Relaxed structures from a DFT study of these cases:
- rock-salt MgO with 2 Be for Mg in 16 formula units; lowest arrangement found, stress-free
- wurtzite MgO with 2 Be for Mg in 16 formula units; lowest arrangement found, stress-free
- wurtzite BeO; stress-free

They can include metastable forms, forms that only their symmetry keeps from distorting, and reference structures, such as a clean host or a free molecule. Many lattices were held, and may come from another functional. Learned potentials proposed many of the starting structures, and made any amorphous part.

A crystal, started in the rock salt structure (BeMg7O8), loosely relaxed in PBEsol with the lattice free:
{"group": "Fmm2", "cell": {"a": 11.746, "b": 11.856, "c": 8.452}, "sites": [["Be", "8c", 0, 0.2099, 0.7073], ["Mg", "4a", 0, 0, 0.2469], ["Mg", "4a", 0, 0, 0.7508], ["Mg", "8b", 0.25, 0.25, 0.2469], ["Mg", "8d", 0.248, 0, 0.7463], ["Mg", "16e", 0.1228, 0.1278, 0.0056], ["Mg", "16e", 0.1251, 0.1255, 0.4861], ["O", "4a", 0, 0, 0.4971], ["O", "4a", 0, 0, 0.9983], ["O", "8b", 0.25, 0.25, 0.4968], ["O", "8c", 0, 0.2463, 0.5259], ["O", "8d", 0.2493, 0, 0.9969], ["O", "16e", 0.114, 0.1313, 0.7484], ["O", "16e", 0.131, 0.1227, 0.2478]]}

A crystal, started in the rock salt structure (BeMg7O8), loosely relaxed in PBEsol with the lattice free:
{"group": "Pm", "cell": {"a": 4.2, "b": 5.901, "c": 5.936, "beta": 90.65}, "sites": [["Be", "1b", 0.5597, 0.5, 0.172], ["Mg", "1a", 0.4809, 0, 0.2675], ["Mg", "1a", 0.4824, 0, 0.7548], ["Mg", "1b", 0.4794, 0.5, 0.7317], ["Mg", "2c", 0.9778, 0.2538, 0.4988], ["Mg", "2c", 0.9902, 0.2514, 0.005], ["O", "1a", 0.9813, 0, 0.2526], ["O", "1a", 0.9817, 0, 0.7645], ["O", "1b", 0.9256, 0.5, 0.2465], ["O", "1b", 0.9804, 0.5, 0.7519], ["O", "2c", 0.476, 0.2424, 0.5124], ["O", "2c", 0.4824, 0.2693, 0.019]]}

A crystal, started in the rock salt structure (BeMg7O8), relaxed in PBEsol with the lattice free:
{"group": "Cc", "cell": {"a": 11.815, "b": 8.373, "c": 8.347, "beta": 134.49}, "sites": [["Be", "4a", 0.2894, 0.293, 0.3291], ["Mg", "4a", 0.004, 0.251, 0.2511], ["Mg", "4a", 0.0108, 0.0002, 0.0088], ["Mg", "4a", 0.2481, 0.4888, 0.0018], ["Mg", "4a", 0.2496, 0.0073, 0.9976], ["Mg", "4a", 0.2501, 0.252, 0.7476], ["Mg", "4a", 0.4907, 0.0053, 0.4897], ["Mg", "4a", 0.4977, 0.2505, 0.2501], ["O", "4a", 0.2467, 0.2517, 0.9872], ["O", "4a", 0.2481, 0.483, 0.2497], ["O", "4a", 0.2489, 0.0092, 0.7446], ["O", "4a", 0.25, 0.2574, 0.4818], ["O", "4a", 0.4709, 0.2541, 0.4728], ["O", "4a", 0.4991, 0.0007, 0.2484], ["O", "4a", 0.4995, 0.4998, 0.7481], ["O", "4a", 0.4996, 0.2493, 0.9929]]}

A crystal, started in the rock salt structure (BeMg7O8), relaxed in r2SCAN+rVV10 with the lattice free:
{"group": "Cc", "cell": {"a": 11.752, "b": 8.332, "c": 8.307, "beta": 134.5}, "sites": [["Be", "4a", 0.2904, 0.2941, 0.3312], ["Mg", "4a", 0.0041, 0.2511, 0.2514], ["Mg", "4a", 0.0108, 0.0002, 0.5086], ["Mg", "4a", 0.2478, 0.4885, 0.0016], ["Mg", "4a", 0.2494, 0.0074, 0.9972], ["Mg", "4a", 0.2501, 0.2521, 0.7473], ["Mg", "4a", 0.4905, 0.0052, 0.4894], ["Mg", "4a", 0.4975, 0.2505, 0.2497], ["O", "4a", 0.2466, 0.2516, 0.9865], ["O", "4a", 0.2482, 0.4834, 0.2498], ["O", "4a", 0.2488, 0.0096, 0.7443], ["O", "4a", 0.2501, 0.2576, 0.4825], ["O", "4a", 0.471, 0.2542, 0.473], ["O", "4a", 0.499, 0.0007, 0.2481], ["O", "4a", 0.4994, 0.4998, 0.7478], ["O", "4a", 0.4996, 0.2492, 0.9929]]}

A crystal, started in the rock salt structure (BeMg7O8), relaxed in LDA with the lattice free:
{"group": "Cc", "cell": {"a": 11.675, "b": 8.267, "c": 8.245, "beta": 134.5}, "sites": [["Be", "4a", 0.2881, 0.2904, 0.3253], ["Mg", "4a", 0.0037, 0.2509, 0.2507], ["Mg", "4a", 0.01, 0.0005, 0.0081], ["Mg", "4a", 0.2482, 0.4898, 0.0015], ["Mg", "4a", 0.2496, 0.0066, 0.9977], ["Mg", "4a", 0.2501, 0.2521, 0.7476], ["Mg", "4a", 0.4914, 0.0051, 0.4905], ["Mg", "4a", 0.498, 0.2504, 0.2504], ["O", "4a", 0.2469, 0.2516, 0.9887], ["O", "4a", 0.2483, 0.4832, 0.2498], ["O", "4a", 0.2489, 0.0081, 0.7451], ["O", "4a", 0.25, 0.2565, 0.482], ["O", "4a", 0.4717, 0.2537, 0.4735], ["O", "4a", 0.4993, 0.4997, 0.748], ["O", "4a", 0.4994, 0.0004, 0.2486], ["O", "4a", 0.4997, 0.2493, 0.9935]]}

A crystal, started in the wurtzite structure (BeMg7O8), loosely relaxed in PBEsol with the lattice free:
{"group": "Pm", "cell": {"a": 7.211, "b": 6.816, "c": 7.232, "beta": 108.11}, "sites": [["Be", "1b", 0.8601, 0.5, 0.7131], ["Be", "1b", 0.9533, 0.5, 0.1215], ["Mg", "1a", 0.3382, 0, 0.1618], ["Mg", "1a", 0.4173, 0, 0.5843], ["Mg", "1a", 0.8345, 0, 0.6672], ["Mg", "1a", 0.9175, 0, 0.0841], ["Mg", "1b", 0.3294, 0.5, 0.159], ["Mg", "1b", 0.4234, 0.5, 0.5733], ["Mg", "2c", 0.0818, 0.2575, 0.4218], ["Mg", "2c", 0.1639, 0.2555, 0.8359], ["Mg", "2c", 0.5963, 0.2639, 0.9103], ["Mg", "2c", 0.671, 0.2643, 0.3337], ["O", "1a", 0.0826, 0, 0.9115], ["O", "1a", 0.1604, 0, 0.3336], ["O", "1a", 0.5941, 0, 0.4123], ["O", "1a", 0.6675, 0, 0.838], ["O", "1b", 0.0579, 0.5, 0.9326], ["O", "1b", 0.1549, 0.5, 0.3199], ["O", "1b", 0.5594, 0.5, 0.3876], ["O", "1b", 0.6748, 0.5, 0.7937], ["O", "2c", 0.3296, 0.2546, 0.661], ["O", "2c", 0.4168, 0.2514, 0.0714], ["O", "2c", 0.8455, 0.2798, 0.1592], ["O", "2c", 0.9095, 0.2808, 0.5981]]}

A crystal, started in the wurtzite structure (BeMg7O8), relaxed in PBEsol with the lattice free:
{"group": "Pm", "cell": {"a": 4.242, "b": 6.813, "c": 5.858, "beta": 90.02}, "sites": [["Be", "1b", 0.0071, 0.5, 0.167], ["Mg", "1a", 0.4415, 0, 0.8279], ["Mg", "1a", 0.9424, 0, 0.1652], ["Mg", "1b", 0.4487, 0.5, 0.8474], ["Mg", "2c", 0.4483, 0.2589, 0.327], ["Mg", "2c", 0.9427, 0.2602, 0.6662], ["O", "1a", 0.4401, 0, 0.1701], ["O", "1a", 0.9408, 0, 0.8235], ["O", "1b", 0.3878, 0.5, 0.1686], ["O", "1b", 0.9347, 0.5, 0.8722], ["O", "2c", 0.4401, 0.2555, 0.6649], ["O", "2c", 0.9351, 0.2763, 0.3161]]}

A crystal, started in the wurtzite structure (BeMg7O8), loosely relaxed in r2SCAN+rVV10 with the lattice free:
{"group": "Pm", "cell": {"a": 4.218, "b": 6.779, "c": 5.83, "beta": 90.02}, "sites": [["Be", "1b", 0.0086, 0.5, 0.1668], ["Mg", "1a", 0.4412, 0, 0.828], ["Mg", "1a", 0.9421, 0, 0.1653], ["Mg", "1b", 0.4485, 0.5, 0.8469], ["Mg", "2c", 0.448, 0.2585, 0.3273], ["Mg", "2c", 0.9424, 0.2599, 0.6662], ["O", "1a", 0.44, 0, 0.17], ["O", "1a", 0.9406, 0, 0.8238], ["O", "1b", 0.3888, 0.5, 0.1686], ["O", "1b", 0.9348, 0.5, 0.8712], ["O", "2c", 0.4399, 0.2554, 0.6649], ["O", "2c", 0.9352, 0.2754, 0.3166]]}

A crystal, started in the wurtzite structure (BeMg7O8), loosely relaxed in LDA with the lattice free:
{"group": "Pm", "cell": {"a": 4.184, "b": 6.747, "c": 5.802, "beta": 90.02}, "sites": [["Be", "1b", 0.0061, 0.5, 0.167], ["Mg", "1a", 0.4413, 0, 0.8281], ["Mg", "1a", 0.9422, 0, 0.1655], ["Mg", "1b", 0.448, 0.5, 0.8471], ["Mg", "2c", 0.4477, 0.2587, 0.3271], ["Mg", "2c", 0.9424, 0.2601, 0.6661], ["O", "1a", 0.4403, 0, 0.1702], ["O", "1a", 0.9409, 0, 0.8237], ["O", "1b", 0.3894, 0.5, 0.1686], ["O", "1b", 0.9353, 0.5, 0.872], ["O", "2c", 0.4402, 0.2554, 0.6648], ["O", "2c", 0.9357, 0.2762, 0.3161]]}
